Relaxed structures: RaPdO3

In RaPdO3, one Pd atom in 6 was replaced by Co, Cu or Ag. All runs used one cell of 30 atoms, in which the atoms and the lattice relaxed.

Co substituting for Pd in RaPdO3 (P63mc), 1 in 6, spin-polarized, relaxed in r2SCAN:
{"group": "R3", "cell": {"a": 10.151, "c": 15.654}, "sites": [["Co", "3a", 0, 0, 0.0623], ["O", "9b", 0, 0.1507, 0.981], ["O", "9b", 0.0003, 0.8504, 0.4763], ["O", "9b", 0.1498, 0, 0.3074], ["O", "9b", 0.1499, 0.0001, 0.6455], ["O", "9b", 0.1502, 0.15, 0.8143], ["O", "9b", 0.1512, 0.1511, 0.1411], ["Pd", "3a", 0, 0, 0.2227], ["Pd", "3a", 0, 0, 0.3921], ["Pd", "3a", 0, 0, 0.5613], ["Pd", "3a", 0, 0, 0.7305], ["Pd", "3a", 0, 0, 0.9], ["Ra", "9b", 0.0001, 0.6672, 0.9981], ["Ra", "9b", 0.0004, 0.3328, 0.8323]]}

Co substituting for Pd in RaPdO3 (P63mc), 1 in 6, spin-polarized, relaxed in PBEsol (doubtful):
{"group": "R3", "cell": {"a": 10.002, "c": 15.79}, "sites": [["Co", "3a", 0, 0, 0.0593], ["O", "9b", 0, 0.8495, 0.4747], ["O", "9b", 0.0001, 0.1458, 0.9829], ["O", "9b", 0.0002, 0.1506, 0.6434], ["O", "9b", 0.0002, 0.855, 0.1348], ["O", "9b", 0.1506, 0.0005, 0.306], ["O", "9b", 0.1509, 0.1509, 0.8121], ["Pd", "3a", 0, 0, 0.2213], ["Pd", "3a", 0, 0, 0.3905], ["Pd", "3a", 0, 0, 0.5595], ["Pd", "3a", 0, 0, 0.7283], ["Pd", "3a", 0, 0, 0.8976], ["Ra", "9b", 0.001, 0.3338, 0.8394], ["Ra", "9b", 0.0027, 0.6671, 0.6737]]}

Cu substituting for Pd in RaPdO3 (P63mc), 1 in 6, spin-polarized, relaxed in r2SCAN:
{"group": "R3", "cell": {"a": 10.137, "c": 15.716}, "sites": [["Cu", "3a", 0, 0, 0.0609], ["O", "9b", 0.0001, 0.15, 0.645], ["O", "9b", 0.0003, 0.8516, 0.1396], ["O", "9b", 0.1489, 0.0001, 0.9809], ["O", "9b", 0.1499, 0.1498, 0.4763], ["O", "9b", 0.1501, 0.0001, 0.3077], ["O", "9b", 0.1503, 0.1502, 0.8135], ["Pd", "3a", 0, 0, 0.223], ["Pd", "3a", 0, 0, 0.3921], ["Pd", "3a", 0, 0, 0.5609], ["Pd", "3a", 0, 0, 0.7297], ["Pd", "3a", 0, 0, 0.8988], ["Ra", "9b", 0.0001, 0.6685, 0.0011], ["Ra", "9b", 0.0009, 0.3338, 0.8332]]}

Ag substituting for Pd in RaPdO3 (P63mc), 1 in 6, spin-polarized, relaxed in r2SCAN:
{"group": "R3", "cell": {"a": 10.158, "c": 16.022}, "sites": [["Ag", "3a", 0, 0, 0.0605], ["O", "9b", 0, 0.8507, 0.8086], ["O", "9b", 0, 0.8464, 0.1485], ["O", "9b", 0.0001, 0.1497, 0.3106], ["O", "9b", 0.1493, 0.1493, 0.4764], ["O", "9b", 0.1493, 0.0001, 0.6425], ["O", "9b", 0.1528, 0.0001, 0.9714], ["Pd", "3a", 0, 0, 0.2282], ["Pd", "3a", 0, 0, 0.3939], ["Pd", "3a", 0, 0, 0.5599], ["Pd", "3a", 0, 0, 0.7261], ["Pd", "3a", 0, 0, 0.8922], ["Ra", "9b", 0.0003, 0.3341, 0.1707], ["Ra", "9b", 0.0006, 0.6653, 0.0032]]}
